Relaxed point defects in YTa3O9 (P21/m)

Each is one defect in a periodic cell, named by the atoms that it adds and removes. Nearby atoms may have rearranged, and its site needn't be the most stable one. Unless it was free, the lattice is the bulk crystal's, which may come from another functional.

Ni in place of one Y atom (NiO72Ta24Y7, charge -1, atomic moments summing to 1.9 μB), loosely relaxed in r2SCAN:
104
Lattice="-0.3482 7.4489 8.2132 0.3482 7.4489 -8.2132 -10.5212 7.4489 0.0034" pbc="T T T"
Ta -4.891 11.147 -8.2
O -8.517 14.479 -7.229
O -0.568 7.868 -6.55
O -5.753 10.681 -6.432
Ta -2.203 7.411 -5.692
Ta -2.194 11.187 -5.718
Ta -7.489 11.26 -5.724
Ta -7.58 14.882 -5.69
O -2.812 9.304 -5.634
O -6.785 13.051 -5.394
Y -4.891 9.294 -4.639
Ni -9.948 17.352 -4.645
O -3.766 7.125 -4.36
O -8.97 11.49 -4.375
O -3.676 11.483 -4.376
O -8.91 14.421 -4.337
O -1.261 7.671 -3.832
O -1.137 10.849 -3.835
O -6.445 10.867 -3.838
O -6.463 15.237 -3.835
Y -0.05 5.607 -3.578
Y -5.3 13.038 -3.588
O -8.678 16.789 -2.921
O -8.63 9.321 -2.839
O -3.382 9.305 -2.834
O -2.118 13.024 -2.568
O -2.145 5.554 -2.535
Ta -2.686 7.492 -2.491
Ta -7.929 11.149 -2.484
Ta -2.632 11.095 -2.509
O -7.354 13.04 -2.542
Ta -7.979 14.994 -2.512
O -4.441 6.951 -1.76
O -4.387 11.636 -1.777
O -9.671 11.655 -1.766
O -9.688 14.412 -1.768
O -4.418 14.391 -1.769
O -9.66 19.091 -1.767
O -1.667 3.281 -0.958
O -1.691 7.849 -0.966
O -6.954 7.862 -0.963
O -6.922 10.733 -0.989
O -1.666 10.731 -0.981
O -6.941 15.301 -1.004
O -6.925 18.191 -0.978
O -9.969 9.3 -0.21
O -4.728 9.288 -0.164
O -9.973 16.741 -0.179
O -4.73 16.738 -0.178
Ta -5.294 7.425 0.021
Ta -0.017 7.44 -0.012
Ta -10.502 11.153 0.01
Ta -5.237 11.153 -0.044
Ta -5.266 14.866 0.009
Ta -0.009 14.895 0.002
Ta -10.516 18.608 0.002
O -0.524 13.012 0.128
O -5.798 5.559 0.195
O -0.532 5.565 0.18
O -5.808 13.008 0.176
O -3.558 4.105 0.989
O -3.608 7.014 0.988
O -8.817 11.583 0.956
O -3.589 11.575 0.974
O -8.862 14.467 0.98
O -3.633 14.478 1.037
O -8.847 19.036 0.98
O -0.774 3.224 1.823
O -6.158 7.932 1.777
O -0.855 7.924 1.77
O -6.108 10.673 1.767
O -0.848 10.679 1.773
O -6.132 15.382 1.762
Ta -2.587 7.375 2.48
Ta -7.811 11.234 2.464
Ta -2.595 11.22 2.485
Ta -7.864 14.851 2.479
O -8.503 9.347 2.628
O -3.148 9.296 2.568
O -8.402 16.767 2.565
O -1.879 5.575 2.837
O -7.138 13.042 2.836
O -1.888 13.011 2.831
Y -5.239 9.294 3.569
Y -10.484 16.764 3.578
O -4.071 7.114 3.832
O -4.063 11.478 3.84
O -9.302 11.599 3.834
O -9.335 14.593 3.832
O -1.554 7.764 4.37
O -6.805 10.849 4.367
O -1.547 10.837 4.387
O -6.819 15.223 4.377
Y -5.634 13.037 4.648
Y -0.376 5.618 4.654
O -3.744 9.296 5.374
Ta -3.036 7.492 5.722
Ta -8.275 11.116 5.737
Ta -3.014 11.098 5.745
O -7.718 13.035 5.651
Ta -8.288 14.963 5.73
O -10.024 14.407 6.41
O -4.758 11.63 6.454
O -2.02 7.866 7.204

Ni in place of one Y atom (NiO72Ta24Y7, charge +1, atomic moments summing to 1.8 μB), loosely relaxed in r2SCAN:
104
Lattice="-0.3482 7.4489 8.2132 0.3482 7.4489 -8.2132 -10.5212 7.4489 0.0034" pbc="T T T"
O -8.526 14.478 -7.229
O -0.548 7.818 -6.579
O -5.752 10.695 -6.423
Ta -2.22 7.397 -5.703
O -2.801 9.29 -5.656
Ta -2.161 11.169 -5.734
Ta -7.495 11.262 -5.737
Ta -7.598 14.866 -5.678
O -6.811 13.069 -5.396
Ni -9.944 17.394 -4.65
Y -4.875 9.295 -4.646
O -3.753 7.109 -4.37
O -8.966 11.489 -4.376
O -3.61 11.467 -4.369
O -8.939 14.443 -4.334
O -1.036 10.801 -3.866
O -1.266 7.676 -3.85
O -6.433 10.881 -3.839
O -6.501 15.269 -3.845
Y -0.056 5.607 -3.611
Y -5.294 13.05 -3.587
O -8.772 16.822 -2.952
O -8.642 9.334 -2.829
O -3.356 9.303 -2.843
O -2.091 13.003 -2.569
O -7.374 13.062 -2.559
O -2.131 5.55 -2.529
Ta -2.668 7.49 -2.489
Ta -2.635 11.092 -2.492
Ta -7.905 11.161 -2.51
Ta -8.013 15.012 -2.515
O -4.431 6.965 -1.754
O -4.356 11.62 -1.768
O -9.701 14.384 -1.751
O -4.415 14.381 -1.777
O -9.672 11.672 -1.749
O -9.69 19.117 -1.721
O -6.957 7.866 -0.968
O -1.669 7.853 -0.963
O -6.918 10.744 -1.007
O -1.637 10.704 -0.983
O -6.955 15.311 -1.025
O -6.933 18.188 -0.978
O -1.638 3.269 -0.935
O -9.876 9.349 -0.215
O -4.733 9.288 -0.155
O -9.885 16.68 -0.188
O -4.742 16.735 -0.184
Ta -5.301 7.409 0.02
Ta -0.038 7.359 0.007
Ta -10.478 7.586 -0.012
Ta -5.244 11.13 -0.027
Ta -10.464 11.196 -0.018
Ta -5.28 14.853 0.004
Ta -10.464 18.419 -0.003
Ta -5.225 18.582 0.016
O -0.564 13.016 0.089
O -0.59 5.547 0.231
O -5.8 5.558 0.19
O -5.818 13.004 0.165
O -3.542 4.092 0.988
O -3.626 7.013 1.005
O -8.814 11.629 0.956
O -3.607 11.577 0.984
O -8.873 14.44 0.992
O -3.638 14.475 1.017
O -8.867 19.047 0.979
O -0.849 10.688 1.737
O -0.855 7.929 1.759
O -6.207 7.962 1.777
O -6.147 10.659 1.773
O -6.139 15.381 1.757
O -0.716 3.161 1.87
Ta -2.589 7.369 2.484
Ta -2.617 11.215 2.494
Ta -7.817 11.281 2.474
Ta -7.872 14.872 2.477
O -3.142 9.291 2.572
O -8.413 16.776 2.556
O -8.687 9.395 2.663
O -1.864 5.563 2.827
O -1.879 12.999 2.803
O -7.139 13.053 2.85
Y -5.238 9.293 3.584
Y -10.497 16.766 3.588
O -4.072 7.111 3.838
O -4.067 11.474 3.844
O -9.318 11.62 3.839
O -9.335 14.609 3.841
O -1.557 7.756 4.368
O -6.838 10.846 4.373
O -1.547 10.838 4.39
O -6.819 15.232 4.384
Y -0.373 5.637 4.645
Y -5.622 13.042 4.671
O -3.724 9.291 5.386
Ta -3.031 7.488 5.728
O -7.741 13.033 5.653
Ta -8.285 14.981 5.723
Ta -8.279 11.137 5.754
Ta -2.996 11.092 5.766
O -10.034 14.41 6.44
O -4.746 11.627 6.458
O -1.989 7.878 7.197

Ni in place of one Y atom (NiO72Ta24Y7, charge -3), loosely relaxed in r2SCAN:
104
Lattice="-0.3482 7.4489 8.2132 0.3482 7.4489 -8.2132 -10.5212 7.4489 0.0034" pbc="T T T"
O -8.501 14.499 -7.216
O -0.562 7.89 -6.595
O -5.75 10.678 -6.456
O -2.942 9.308 -5.794
Ta -2.177 7.448 -5.722
Ta -7.477 11.249 -5.747
Ta -2.177 11.167 -5.723
Ta -7.538 14.859 -5.673
O -6.733 13.021 -5.401
Y -4.91 9.308 -4.658
O -3.701 7.167 -4.359
O -3.699 11.449 -4.359
O -8.953 11.477 -4.397
O -8.854 14.39 -4.328
O -6.443 10.846 -3.852
O -1.135 7.525 -3.827
Ni -1.065 9.31 -3.823
O -1.135 11.094 -3.826
O -6.39 15.175 -3.817
Y -0.014 5.552 -3.579
Y -5.261 13.026 -3.576
O -8.609 9.308 -2.862
O -8.463 16.757 -2.776
O -3.636 9.308 -2.735
O -2.157 5.565 -2.564
O -2.156 13.051 -2.563
Ta -2.693 7.555 -2.511
Ta -7.895 11.12 -2.487
Ta -2.695 11.062 -2.51
O -7.295 12.996 -2.53
Ta -7.915 14.96 -2.498
O -4.405 6.942 -1.759
O -9.642 11.662 -1.814
O -4.405 11.674 -1.759
O -9.646 14.414 -1.777
O -4.396 14.429 -1.774
O -9.646 19.101 -1.777
O -1.629 3.279 -1.042
O -6.927 7.896 -0.969
O -1.672 7.857 -0.986
O -6.927 10.719 -0.969
O -1.672 10.759 -0.986
O -6.907 15.259 -0.964
O -6.906 18.254 -0.963
O -9.916 9.308 -0.251
O -9.959 16.758 -0.208
O -4.702 16.757 -0.192
O -4.715 9.308 -0.144
Ta -5.217 3.73 0.006
Ta -5.263 7.446 0.021
Ta -10.495 7.465 -0.016
Ta -10.494 11.151 -0.016
Ta -5.264 11.173 0.021
Ta -10.515 14.897 -0.035
Ta -5.218 14.889 0.005
Ta -10.516 18.618 -0.035
O -0.491 5.585 0.109
O -0.492 13.031 0.11
O -5.789 5.585 0.176
O -5.789 13.031 0.176
O -3.557 7.027 0.945
O -3.557 11.588 0.946
O -3.585 4.17 1.017
O -8.849 11.566 0.996
O -3.586 14.446 1.017
O -8.848 14.471 0.973
O -8.848 19.042 0.973
O -0.91 3.277 1.618
O -0.827 7.936 1.75
O -0.827 10.681 1.75
O -6.075 7.877 1.781
O -6.075 10.738 1.781
O -6.098 15.387 1.758
Ta -2.57 7.381 2.459
O -3.143 9.308 2.543
Ta -7.886 11.206 2.539
Ta -2.57 11.234 2.459
Ta -7.824 14.816 2.466
O -8.371 16.757 2.547
O -8.189 9.308 2.629
O -1.876 5.597 2.79
O -7.081 13.043 2.812
O -1.877 13.019 2.79
Y -5.253 9.308 3.529
Y -10.451 16.757 3.552
O -4.042 7.118 3.81
O -4.042 11.498 3.81
O -9.301 14.588 3.815
O -9.202 11.675 3.885
O -1.521 7.775 4.347
O -1.52 10.841 4.347
O -6.739 10.889 4.396
O -6.791 15.218 4.361
Y -0.361 5.618 4.635
Y -5.61 13.038 4.636
O -3.738 9.308 5.333
Ta -3.011 7.498 5.7
Ta -8.263 11.104 5.716
Ta -3.012 11.118 5.699
O -7.643 13.068 5.683
Ta -8.244 14.944 5.726
O -4.744 11.637 6.439
O -9.991 14.403 6.399
O -1.978 7.888 7.172

Ni in place of one Y atom (NiO72Ta24Y7, charge -2, atomic moments summing to 1 μB), loosely relaxed in r2SCAN:
104
Lattice="-0.3482 7.4489 8.2132 0.3482 7.4489 -8.2132 -10.5212 7.4489 0.0034" pbc="T T T"
Ta -4.885 11.147 -8.201
O -8.517 14.483 -7.235
O -0.554 7.899 -6.573
O -5.759 10.656 -6.447
Ta -2.161 7.446 -5.682
Ta -7.491 11.231 -5.736
Ta -2.191 11.192 -5.722
Ta -7.564 14.837 -5.692
O -2.826 9.315 -5.637
O -6.752 13.011 -5.404
Y -4.892 9.293 -4.646
O -3.744 7.133 -4.362
O -8.969 11.48 -4.39
O -3.733 11.492 -4.363
O -8.877 14.399 -4.338
O -1.248 10.908 -3.858
O -1.244 7.707 -3.827
O -6.464 10.826 -3.845
O -6.411 15.173 -3.821
Ni -10.148 17.322 -3.729
Y -0.032 5.605 -3.579
Y -5.284 13.024 -3.598
O -8.642 9.299 -2.857
O -3.393 9.311 -2.831
O -8.518 16.727 -2.842
O -2.14 5.565 -2.559
O -2.137 13.049 -2.573
Ta -2.7 7.494 -2.494
Ta -7.932 11.112 -2.488
Ta -2.72 11.127 -2.489
O -7.32 12.993 -2.535
Ta -7.906 14.926 -2.483
O -4.438 6.95 -1.775
O -9.669 11.667 -1.819
O -4.438 11.658 -1.769
O -9.663 14.425 -1.784
O -4.401 14.404 -1.763
O -9.655 19.106 -1.755
O -1.665 3.276 -1.035
O -6.951 7.868 -0.973
O -1.681 7.869 -0.988
O -6.952 10.722 -0.97
O -1.669 10.757 -1.01
O -6.91 15.279 -0.969
O -6.932 18.191 -0.947
O -9.95 9.312 -0.253
O -4.737 9.299 -0.175
O -4.704 16.745 -0.187
O -9.976 16.764 -0.214
Ta -0.008 3.717 -0.024
Ta -5.291 7.423 0.023
Ta -10.519 7.478 -0.007
Ta -0.004 7.465 -0.036
Ta -5.291 11.146 0.024
Ta -0.009 11.19 -0.015
Ta -5.223 14.865 0.027
O -0.515 5.593 0.106
O -0.531 13.035 0.121
O -5.804 5.565 0.161
O -5.799 13.023 0.176
O -3.578 7.018 0.949
O -3.608 4.142 1.014
O -8.87 11.563 0.984
O -3.584 11.584 0.951
O -8.861 14.47 0.964
O -8.86 19.041 0.985
O -3.602 14.483 1.051
O -0.919 3.288 1.626
O -6.093 7.871 1.774
O -0.849 7.935 1.752
O -6.11 10.723 1.779
O -0.853 10.686 1.757
O -6.118 15.371 1.77
Ta -2.589 7.389 2.458
O -3.16 9.308 2.545
Ta -7.916 11.183 2.515
Ta -2.594 11.236 2.466
Ta -7.855 14.816 2.467
O -8.221 9.289 2.61
O -8.408 16.747 2.552
O -1.877 5.593 2.822
O -7.16 13.018 2.834
O -1.872 13.029 2.826
Y -5.278 9.293 3.526
Y -10.487 16.762 3.554
O -4.057 7.118 3.814
O -4.066 11.5 3.813
O -9.333 14.566 3.819
O -9.323 11.533 3.878
O -1.546 7.776 4.353
O -1.555 10.839 4.35
O -6.789 10.871 4.395
O -6.821 15.211 4.366
Y -0.396 5.614 4.64
Y -5.638 13.04 4.624
O -3.768 9.306 5.335
Ta -3.037 7.514 5.706
Ta -3.035 11.108 5.701
O -7.696 13.038 5.668
Ta -8.284 14.946 5.727
Ta -8.256 11.114 5.75
O -4.767 11.636 6.437
O -10.023 14.396 6.399
O -2.009 7.885 7.18

Ni in place of one Y atom (NiO72Ta24Y7, atomic moments summing to 1 μB), loosely relaxed in r2SCAN:
104
Lattice="-0.3482 7.4489 8.2132 0.3482 7.4489 -8.2132 -10.5212 7.4489 0.0034" pbc="T T T"
O -8.52 14.5 -7.222
O -0.576 7.859 -6.557
O -5.74 10.692 -6.423
Ta -2.205 7.409 -5.693
Ta -2.17 11.184 -5.735
Ta -7.484 11.26 -5.734
Ta -7.595 14.867 -5.672
O -2.799 9.305 -5.64
O -6.8 13.074 -5.399
Ni -9.935 17.427 -4.652
Y -4.876 9.289 -4.644
O -3.77 7.128 -4.358
O -8.957 11.5 -4.378
O -3.613 11.477 -4.373
O -8.932 14.429 -4.333
O -1.021 10.815 -3.866
O -1.267 7.664 -3.834
O -6.421 10.894 -3.84
O -6.495 15.274 -3.848
Y -0.062 5.607 -3.584
Y -5.297 13.053 -3.591
O -8.747 16.819 -2.968
O -8.621 9.339 -2.84
O -3.358 9.307 -2.843
O -2.098 13.008 -2.584
O -7.359 13.067 -2.553
O -2.148 5.551 -2.529
Ta -2.685 7.488 -2.484
Ta -2.626 11.095 -2.499
Ta -7.91 11.164 -2.504
Ta -8.005 15.011 -2.509
O -4.445 6.958 -1.752
O -4.347 11.624 -1.77
O -9.659 11.662 -1.761
O -9.698 14.411 -1.765
O -4.421 14.377 -1.778
O -9.653 19.101 -1.759
O -1.694 7.842 -0.957
O -6.959 7.862 -0.962
O -6.903 10.743 -1.011
O -1.652 10.722 -0.987
O -6.949 15.315 -1.02
O -6.924 18.186 -0.977
O -1.656 3.285 -0.939
O -9.967 9.298 -0.21
O -4.731 9.284 -0.161
O -9.967 16.735 -0.173
O -4.737 16.734 -0.185
Ta -5.311 7.41 0.026
Ta -0.023 7.432 0
Ta -5.228 11.134 -0.037
Ta -10.462 11.15 -0.017
Ta -5.272 14.848 0.008
Ta -0.017 14.886 0.001
Ta -10.508 18.6 0.009
Ta -5.226 18.582 0.011
O -0.516 13.007 0.131
O -5.802 5.556 0.201
O -0.526 5.552 0.204
O -5.814 12.999 0.164
O -8.792 11.594 0.943
O -3.537 4.099 0.978
O -3.629 7.015 1.002
O -3.594 11.574 0.981
O -8.858 14.468 0.981
O -3.645 14.478 1.035
O -8.833 19.043 0.972
O -0.858 7.922 1.773
O -6.204 7.966 1.777
O -6.124 10.659 1.764
O -0.846 10.68 1.776
O -6.134 15.384 1.754
O -0.711 3.196 1.881
Ta -2.589 7.373 2.482
Ta -2.597 11.218 2.494
Ta -7.793 11.274 2.461
Ta -7.865 14.873 2.474
O -3.145 9.293 2.573
O -8.402 16.781 2.562
O -8.683 9.405 2.664
O -1.872 5.57 2.835
O -1.893 13.008 2.83
O -7.14 13.053 2.838
Y -5.228 9.299 3.589
Y -10.49 16.772 3.58
O -4.08 7.113 3.833
O -4.065 11.471 3.846
O -9.308 11.63 3.826
O -9.333 14.611 3.83
O -1.559 7.762 4.371
O -6.826 10.843 4.353
O -1.543 10.838 4.395
O -6.818 15.232 4.375
Y -0.368 5.652 4.659
Y -5.621 13.044 4.658
O -3.736 9.292 5.386
O -7.726 13.035 5.639
Ta -3.037 7.49 5.722
Ta -8.288 14.983 5.726
Ta -8.273 11.134 5.752
Ta -3.002 11.095 5.757
O -10.02 14.417 6.408
O -4.754 11.629 6.458
O -2.024 7.857 7.203

F in place of one O atom (FO143Ta48Y16, charge +1), loosely relaxed in r2SCAN:
208
Lattice="0 14.8977 0 -10.173 7.4489 -8.2098 -10.8694 7.4489 8.2166" pbc="T T T"
O -11.025 10.692 -6.437
O -11.025 15.379 -6.435
O -11.025 18.141 -6.435
O -11.025 22.828 -6.437
Ta -7.505 7.392 -5.726
Ta -12.763 11.228 -5.728
Ta -7.505 11.23 -5.726
Ta -12.764 14.842 -5.727
Ta -7.504 14.84 -5.73
Ta -12.764 18.678 -5.727
Ta -7.504 18.68 -5.729
Ta -12.763 22.292 -5.728
O -8.06 9.311 -5.635
O -13.321 16.76 -5.638
O -8.056 16.76 -5.638
O -13.322 24.209 -5.639
O -6.798 5.587 -5.362
O -12.058 13.035 -5.367
O -6.798 13.035 -5.362
O -12.058 20.485 -5.367
Y -10.153 9.311 -4.632
Y -10.152 16.76 -4.639
O -8.98 7.13 -4.366
O -14.232 11.495 -4.361
O -8.98 11.492 -4.366
O -14.234 14.575 -4.364
O -8.979 14.579 -4.372
O -14.234 18.944 -4.363
O -8.979 18.941 -4.372
O -14.232 22.025 -4.361
O -6.464 7.772 -3.82
O -6.464 10.85 -3.82
O -11.719 10.856 -3.83
O -11.72 15.215 -3.828
O -6.462 15.22 -3.823
O -11.72 18.304 -3.828
O -6.462 18.3 -3.823
O -11.719 22.664 -3.83
Y -5.291 5.589 -3.568
Y -15.812 13.035 -3.57
Y -10.551 13.036 -3.584
Y -5.291 13.033 -3.568
Y -15.812 20.485 -3.57
Y -10.551 20.484 -3.583
O -8.661 9.311 -2.817
O -13.896 16.76 -2.83
O -8.657 16.76 -2.825
O -13.898 24.209 -2.829
O -7.39 5.589 -2.557
O -7.39 13.033 -2.557
Ta -7.934 7.509 -2.473
Ta -13.191 11.114 -2.478
Ta -7.934 11.113 -2.473
O -12.625 13.033 -2.539
Ta -13.194 14.952 -2.477
Ta -7.933 14.954 -2.48
Ta -13.194 18.567 -2.477
Ta -7.933 18.566 -2.48
O -12.625 20.487 -2.539
Ta -13.191 22.406 -2.478
O -4.416 4.203 -1.773
O -4.416 6.969 -1.773
O -14.926 11.654 -1.765
O -4.416 11.653 -1.773
O -14.932 14.416 -1.769
O -9.681 14.407 -1.75
O -4.416 14.419 -1.773
O -14.932 19.104 -1.769
O -14.926 21.866 -1.765
O -9.679 6.969 -1.736
O -9.679 11.653 -1.736
O -9.681 19.112 -1.75
O -1.676 3.301 -0.977
O -6.941 7.875 -0.968
O -1.675 7.871 -0.978
O -12.159 10.713 -0.986
O -6.94 10.748 -0.969
O -1.675 10.751 -0.978
O -17.454 15.32 -0.977
O -12.176 15.34 -0.975
O -6.945 15.32 -0.97
O -1.676 15.321 -0.976
O -17.454 18.2 -0.977
O -12.176 18.18 -0.976
O -6.944 18.2 -0.97
O -17.45 22.769 -0.975
O -12.159 22.806 -0.986
O -17.45 25.648 -0.976
F -9.93 9.311 -0.177
O -4.725 9.311 -0.173
O -20.505 16.76 -0.17
O -15.244 16.76 -0.168
O -9.914 16.76 -0.184
O -4.731 16.76 -0.173
O -20.506 24.209 -0.169
O -15.241 24.209 -0.165
Ta -0.001 0 0
Ta -5.265 3.727 0.001
Ta -0.001 3.724 0
Ta -5.261 7.448 0
Ta -0.003 7.449 0
Ta -5.261 11.174 0
Ta -0.003 11.173 0
Ta -10.581 11.316 0.019
Ta -15.786 14.899 0.007
Ta -5.265 14.896 0.001
Ta -10.51 14.953 -0.001
Ta -15.786 18.621 0.007
Ta -10.51 18.566 -0.001
Ta -10.582 22.204 0.019
Ta -15.783 22.348 0.008
Ta -15.783 26.07 0.008
O -5.807 5.588 0.175
O -0.541 5.586 0.175
O -16.319 13.035 0.182
O -5.807 13.035 0.175
O -0.541 13.036 0.175
O -11.135 13.06 0.194
O -16.319 20.485 0.182
O -11.136 20.46 0.194
O -3.597 4.148 0.983
O -3.594 7.024 0.982
O -8.88 7.054 0.969
O -14.102 11.597 0.978
O -8.88 11.567 0.969
O -3.594 11.598 0.982
O -8.879 14.445 0.986
O -19.373 14.475 0.987
O -14.106 14.476 0.977
O -3.597 14.475 0.983
O -19.373 19.045 0.987
O -14.107 19.044 0.977
O -8.879 19.075 0.986
O -19.371 21.924 0.984
O -14.102 21.923 0.978
O -19.372 26.494 0.984
O -6.117 7.931 1.775
O -11.372 10.685 1.75
O -6.117 10.692 1.775
O -16.635 15.377 1.78
O -11.37 15.392 1.758
O -6.121 15.378 1.775
O -16.635 18.143 1.78
O -11.37 18.127 1.758
O -6.121 18.142 1.775
O -16.631 22.825 1.781
O -11.372 22.834 1.75
O -16.631 25.593 1.781
Ta -7.856 7.396 2.48
Ta -13.122 11.231 2.492
Ta -7.856 11.226 2.48
Ta -13.116 14.839 2.484
Ta -7.859 14.839 2.484
O -8.422 16.76 2.547
Ta -13.116 18.681 2.484
Ta -7.859 18.681 2.484
Ta -13.122 22.288 2.492
O -8.415 9.311 2.561
O -13.663 16.76 2.568
O -13.662 24.209 2.569
O -7.157 5.589 2.831
O -12.392 13.035 2.832
O -7.157 13.033 2.832
O -12.392 20.485 2.832
Y -10.497 9.311 3.58
Y -5.238 9.311 3.576
Y -15.761 16.76 3.578
Y -10.5 16.76 3.591
Y -5.238 16.76 3.575
Y -15.761 24.209 3.578
O -9.331 7.129 3.83
O -14.59 11.497 3.832
O -9.331 11.493 3.83
O -14.586 14.576 3.83
O -9.33 14.581 3.837
O -14.586 18.944 3.831
O -9.33 18.939 3.837
O -14.59 22.023 3.832
O -6.816 7.77 4.367
O -12.071 10.852 4.377
O -6.816 10.852 4.367
O -12.071 15.216 4.378
O -6.814 15.217 4.37
O -12.071 18.303 4.378
O -6.814 18.303 4.369
O -12.071 22.667 4.377
Y -10.896 13.036 4.644
Y -10.896 20.484 4.644
O -8.992 9.311 5.37
O -14.251 16.76 5.372
O -8.987 16.76 5.374
O -14.251 24.209 5.371
O -7.727 5.587 5.644
O -12.991 13.035 5.645
O -7.727 13.035 5.644
O -12.991 20.485 5.645
Ta -8.285 7.505 5.731
Ta -13.544 11.116 5.738
Ta -8.285 11.117 5.731
Ta -13.544 14.955 5.736
Ta -8.283 14.953 5.735
Ta -13.544 18.565 5.736
Ta -8.283 18.567 5.735
Ta -13.544 22.404 5.739
O -10.023 6.968 6.441
O -10.023 11.655 6.441
O -10.022 14.417 6.443
O -10.022 19.103 6.443
